Relaxed structures: P4132 Ta3Al2C(100) on Pm-3n Nb3Ge(100)

1 cell of Ta3Al2C(100) on 2 of Nb3Ge(100), with [001] along [011]; the film is strained by +3.1% and +3.1% in the plane and −2.0% along its normal. The learned potential PET-MAD placed the film on the substrate, for up to three pairs of terminations. DFT then relaxed up to 6 Å on each side of the interface, with the rest of the substrate held and the rest of the film rigid, and the same atoms of each slab alone.

The interface (14 Al, 7 C, 10 Ge, 30 Nb and 21 Ta atoms), relaxed in r2SCAN+rVV10:
82
Lattice="5.1336 5.1336 0 -5.1336 5.1336 0 0 0 38.4" pbc="T T F"
Ge -2.564 2.573 7.346
Ge 2.569 2.573 7.346
Nb -3.899 5.131 7.359
Nb -1.23 5.136 7.362
Nb 1.235 5.131 7.359
Nb 3.904 5.136 7.362
Nb 0.003 2.568 8.34
Nb 0.003 7.701 8.34
Nb -2.566 3.854 9.778
Nb 2.568 3.854 9.778
Ge 0 5.132 9.844
Nb -2.566 6.415 9.777
Nb 2.567 6.415 9.777
Ge 0 10.265 9.844
Nb -0.001 2.565 11.029
Nb -0.001 7.699 11.029
Ge -2.567 2.567 12.333
Ge 2.567 2.567 12.333
Nb -3.85 5.134 12.333
Nb -1.283 5.134 12.333
Nb 1.283 5.134 12.333
Nb 3.85 5.134 12.333
Nb -0.009 7.654 13.64
Nb -0.015 2.569 13.777
Ge 0.068 10.154 14.701
Nb 2.495 3.882 14.768
Nb -2.535 6.408 14.857
Nb 2.463 6.45 14.86
Nb -2.477 3.836 15.049
Ge -0.019 5.148 14.999
Nb 0.086 7.757 16.241
Nb -0.008 2.822 16.834
Nb 3.811 5.388 16.958
Ge 2.753 2.793 17.09
Nb -3.995 5.154 17.303
Nb -1.383 5.349 17.726
Ge -2.622 2.688 17.783
Nb 1.449 5.156 18.25
Nb -0.47 8.073 18.972
Nb 1.561 2.046 19.164
C -0.134 5.935 19.516
Ta 4.199 5.946 19.591
Al -3.404 4.577 19.921
Ta -0.557 3.758 20.021
Ta 1.539 6.812 20.692
Al 2.425 3.965 20.803
C -1.48 2.13 21.232
Ta -1.478 6.369 21.213
Al -0.19 9.045 21.624
Ta 0.664 1.71 21.828
Ta -2.325 3.779 22.422
Al 0.55 4.647 22.588
C -2.778 5.928 22.959
Ta 3.221 5.923 22.964
Al 0.545 7.189 23.325
Ta 2.796 2.937 23.524
Ta -4.445 5.025 24.134
Al -0.192 2.805 24.34
C 3.678 4.6 24.685
Ta -1.456 5.484 24.7
Al -2.728 2.796 25.061
Ta 1.532 5.039 25.255
Ta -0.565 8.074 25.859
Al 1.681 2.062 26.026
C -0.138 5.93 26.425
Ta 4.11 5.927 26.401
Al -3.462 4.652 26.797
Ta -0.591 3.789 26.988
Ta 1.526 6.83 27.598
Al 2.366 3.92 27.785
C -1.447 2.123 28.144
Ta -1.468 6.396 28.144
Al -0.236 9.05 28.527
Ta 0.702 1.681 28.63
Ta -2.306 3.842 29.33
Al 0.555 4.669 29.619
Ta 3.233 5.863 29.683
C -2.722 5.92 29.927
Ta 2.696 2.83 30.343
Al 0.654 7.422 30.342
Ta -4.489 5.185 30.843
Al -0.318 2.609 31.124

The strained slab of P4132 Ta3Al2C(100) alone (14 Al, 7 C and 21 Ta atoms), relaxed in r2SCAN+rVV10:
42
Lattice="5.1336 5.1336 0 -5.1336 5.1336 0 0 0 25.6" pbc="T T F"
Ta 4.173 5.858 7.147
Al -3.41 4.71 7.27
Ta -0.814 3.682 7.428
C 0.348 5.323 7.657
Al 2.208 4.03 7.943
Ta 1.627 6.892 7.973
C -1.455 2.069 8.632
Ta -1.405 6.257 8.69
Al -0.274 8.974 8.854
Ta 0.7 1.708 9.066
Ta -2.296 3.721 9.806
Al 0.564 4.625 9.881
C -2.796 5.877 10.253
Ta 3.238 5.859 10.291
Al 0.569 7.187 10.631
Ta 2.78 2.931 10.812
Ta -4.418 5.033 11.452
Al -0.17 2.767 11.646
C 3.709 4.545 12.01
Ta -1.411 5.478 11.99
Al -2.709 2.764 12.38
Ta 1.551 5.007 12.574
Ta -0.546 8.042 13.177
Al 1.699 2.03 13.345
C -0.119 5.898 13.743
Ta 4.129 5.895 13.72
Al -3.443 4.62 14.116
Ta -0.572 3.757 14.307
Ta 1.545 6.798 14.917
Al 2.384 3.888 15.103
C -1.429 2.091 15.463
Ta -1.449 6.364 15.463
Al -0.218 9.018 15.846
Ta 0.721 1.649 15.949
Ta -2.288 3.81 16.649
Al 0.574 4.637 16.938
Ta 3.251 5.831 17.001
C -2.703 5.888 17.246
Ta 2.714 2.798 17.661
Al 0.672 7.39 17.661
Ta -4.471 5.153 18.162
Al -0.3 2.577 18.443

The interface (14 Al, 7 C, 10 Ge, 30 Nb and 21 Ta atoms), relaxed in r2SCAN+rVV10:
82
Lattice="5.1336 5.1336 0 -5.1336 5.1336 0 0 0 38.4" pbc="T T F"
Ge -2.564 2.573 7.415
Ge 2.569 2.573 7.415
Nb -3.899 5.131 7.427
Nb -1.23 5.136 7.43
Nb 1.235 5.131 7.427
Nb 3.904 5.136 7.43
Nb 0.003 2.568 8.408
Nb 0.003 7.701 8.408
Nb -2.566 3.854 9.847
Nb 2.568 3.854 9.847
Nb -2.566 6.415 9.845
Nb 2.567 6.415 9.845
Ge 0 5.132 9.912
Ge 0 10.265 9.912
Nb -0.001 2.565 11.097
Nb -0.001 7.699 11.097
Ge -2.567 2.567 12.402
Ge 2.567 2.567 12.402
Nb -3.85 5.134 12.402
Nb -1.283 5.134 12.402
Nb 1.283 5.134 12.402
Nb 3.85 5.134 12.402
Nb 0.007 2.55 13.729
Nb 0.006 7.723 13.678
Nb -2.594 3.868 14.942
Nb 2.569 3.886 14.902
Ge -0.053 5.134 14.879
Nb -2.595 6.393 14.94
Nb 2.591 6.408 14.928
Ge 0 0.015 15.037
Nb -0.005 7.712 16.284
Nb 0.029 2.545 16.48
Nb 1.282 5.077 17.248
Ge -2.485 7.692 17.292
Ge 2.467 7.702 17.338
Nb 3.906 5.128 17.693
Nb -3.775 5.162 17.686
Nb -1.096 5.037 17.776
Nb -0.143 7.654 18.859
Nb 0.95 2.805 19.335
Al 1.969 5.605 19.796
Ta -2.146 3.148 19.878
Ta 0.058 0.182 20.386
Al -2.17 6.072 20.352
C -0.425 2.304 20.929
Al 3.017 3.558 21.259
Ta 0.577 7.573 21.341
Ta -0.008 4.471 21.491
Ta 3.149 6.571 22.21
Al -2.9 4.405 22.305
Ta 0.967 1.904 22.637
C 0.97 6.05 22.763
Al -0.324 9.509 23.098
Ta -1.222 6.564 23.289
Ta 1.842 4.434 23.887
Al -1.06 3.597 24.068
Ta 1.387 7.449 24.449
C 2.249 2.312 24.45
Al -1.033 1.06 24.834
Ta -3.297 5.318 24.993
Ta -1.182 8.353 25.616
Al -0.304 5.458 25.809
Ta 0.961 2.775 26.177
C 0.959 8.768 26.18
Al 2.229 5.462 26.527
Ta -2.031 3.202 26.724
Ta 0.051 0.167 27.37
Al -2.156 6.166 27.522
C -0.37 2.33 27.893
Ta 0.504 7.454 27.872
Al 3.006 3.603 28.279
Ta 0.045 4.476 28.399
Ta 3.12 6.563 29.081
Al -2.94 4.383 29.287
Ta 1.032 1.96 29.494
C 0.968 6.127 29.494
Ta -1.076 6.446 30.241
Al -0.487 9.405 30.204
C 2.757 2.901 30.501
Ta 1.553 4.551 30.778
Al -1.006 3.458 30.948
Ta 1.426 7.466 31.036

The strained slab of P4132 Ta3Al2C(100) alone (14 Al, 7 C and 21 Ta atoms), relaxed in r2SCAN+rVV10:
42
Lattice="5.1336 5.1336 0 -5.1336 5.1336 0 0 0 25.6" pbc="T T F"
Al 2.13 5.679 7.125
Ta -2.139 3.066 7.435
Ta -0.012 0.279 7.921
Al -2.169 5.978 7.959
C -0.33 2.333 8.285
Al 2.958 3.61 8.643
Ta 0.499 7.522 8.579
Ta 0.016 4.406 8.959
Ta 3.122 6.643 9.681
Al -2.957 4.327 9.763
Ta 0.941 1.885 10.085
C 0.981 6.136 10.091
Al -0.359 9.485 10.489
Ta -1.209 6.547 10.65
Ta 1.798 4.472 11.285
Al -1.063 3.627 11.483
C 2.262 2.351 11.831
Ta 1.367 7.486 11.853
Al -1.039 1.08 12.252
Ta -3.308 5.343 12.419
Ta -1.204 8.378 13.021
Al -0.325 5.483 13.214
Ta 0.94 2.801 13.582
C 0.937 8.793 13.585
Al 2.207 5.487 13.932
Ta -2.053 3.227 14.13
Ta 0.03 0.192 14.775
Al -2.177 6.191 14.928
C -0.391 2.356 15.298
Ta 0.483 7.479 15.278
Al 2.985 3.629 15.684
Ta 0.024 4.501 15.805
Ta 3.099 6.588 16.487
Al -2.961 4.408 16.692
Ta 1.011 1.985 16.9
C 0.947 6.152 16.899
Ta -1.097 6.471 17.646
Al -0.508 9.43 17.61
C 2.735 2.926 17.906
Ta 1.531 4.577 18.183
Al -1.027 3.484 18.353
Ta 1.405 7.491 18.442

The interface (14 Al, 7 C, 10 Ge, 30 Nb and 21 Ta atoms), relaxed in r2SCAN+rVV10:
82
Lattice="5.1336 5.1336 0 -5.1336 5.1336 0 0 0 38.4" pbc="T T F"
Ge -2.564 2.573 7.495
Ge 2.569 2.573 7.495
Nb -3.899 5.131 7.507
Nb -1.23 5.136 7.51
Nb 1.235 5.131 7.507
Nb 3.904 5.136 7.51
Nb 0.003 2.568 8.488
Nb 0.003 7.701 8.488
Nb -2.566 3.854 9.926
Nb 2.568 3.854 9.926
Nb -2.566 6.415 9.925
Nb 2.567 6.415 9.925
Ge 0 5.132 9.992
Ge 0 10.265 9.992
Nb -0.001 2.565 11.177
Nb -0.001 7.699 11.177
Ge -2.567 2.567 12.481
Ge 2.567 2.567 12.481
Nb -3.85 5.134 12.481
Nb -1.283 5.134 12.481
Nb 1.283 5.134 12.481
Nb 3.85 5.134 12.481
Nb 0.004 2.59 13.76
Nb -0.008 7.711 13.796
Nb -2.571 3.901 15.038
Nb 2.57 3.872 15.008
Ge -5.113 5.125 15.018
Ge 0.029 5.154 15.041
Nb -2.541 6.417 15.022
Nb 2.588 6.398 15.027
Nb 0.005 2.582 16.297
Nb 0.042 7.659 16.47
Ge -2.472 2.539 17.489
Ge 2.578 2.614 17.534
Nb 3.852 5.082 17.512
Nb -1.259 5.228 17.585
Nb -3.831 5.275 17.578
Nb 1.227 5.078 17.77
Nb 0.007 2.338 18.841
Nb 0.558 8.399 19.131
C 4.771 5.462 19.752
Al -1.861 3.862 19.919
Ta 2.594 6.213 19.87
Ta -0.328 6.26 20.412
Al 1.241 3.876 20.556
Ta -3.41 5.962 20.709
Ta -1.124 9.112 21.317
Al 1.586 8.146 21.65
C -1.727 6.957 21.846
Ta -0.735 1.78 21.851
Al 1.685 5.618 22.402
Ta -1.256 4.739 22.541
Ta 1.831 2.619 23.094
Al -4.207 4.914 23.273
C -0.322 3.052 23.636
Ta -0.37 7.316 23.66
Al 3.554 4.855 24.024
Ta -2.462 2.626 24.219
Ta 0.553 4.736 24.848
Al -2.348 5.612 25.018
Ta 0.103 1.744 25.386
C 0.962 6.875 25.389
Al 2.789 3.017 25.753
Ta 0.547 9.023 25.947
Ta 2.651 5.981 26.517
Al -1.607 3.774 26.746
C -0.307 0.389 27.112
Ta -0.345 6.441 27.12
Al 0.93 3.785 27.482
Ta -3.304 6.034 27.712
Ta 3.853 3.872 28.247
Al 1.685 8.162 28.452
Ta -0.812 1.723 28.738
C -1.726 6.851 28.934
Al 1.629 5.631 29.26
Ta -1.16 4.71 29.404
Ta 1.617 2.758 29.968
Al -4.003 4.805 30.323
Ta -0.298 7.432 30.289
C -0.402 2.963 30.513
Ta -2.316 2.527 30.944
Al 3.542 4.83 30.876

The strained slab of P4132 Ta3Al2C(100) alone (14 Al, 7 C and 21 Ta atoms), relaxed in r2SCAN+rVV10:
42
Lattice="5.1336 5.1336 0 -5.1336 5.1336 0 0 0 25.6" pbc="T T F"
Ta 2.798 6.147 7.213
Al -1.552 3.848 7.25
C -0.428 0.582 7.638
Al 1.129 3.848 7.869
Ta -0.296 6.371 7.93
Ta -3.543 5.878 8.218
Ta -1.158 9.053 8.733
Al 1.639 8.189 8.904
C -1.759 6.912 9.251
Ta -0.824 1.821 9.412
Al 1.7 5.667 9.732
Ta -1.276 4.761 9.937
Ta 1.82 2.603 10.471
Al -4.205 4.876 10.695
Ta -0.345 7.345 11.029
C -0.308 3.138 11.077
Al 3.526 4.883 11.419
Ta -2.499 2.659 11.638
Ta 0.55 4.779 12.263
Al -2.36 5.649 12.431
Ta 0.091 1.78 12.799
C 0.95 6.912 12.801
Al 2.777 3.054 13.166
Ta 0.535 9.059 13.36
Ta 2.639 6.018 13.929
Al -1.619 3.81 14.159
C -0.319 0.425 14.525
Ta -0.357 6.478 14.533
Al 0.919 3.822 14.894
Ta -3.315 6.071 15.125
Ta 3.841 3.909 15.66
Al 1.673 8.198 15.865
Ta -0.824 1.759 16.151
C -1.738 6.887 16.347
Al 1.617 5.667 16.673
Ta -1.172 4.747 16.817
Ta 1.605 2.795 17.381
Al -4.015 4.841 17.736
Ta -0.31 7.469 17.702
C -0.413 3 17.926
Al 3.53 4.866 18.289
Ta -2.328 2.563 18.357
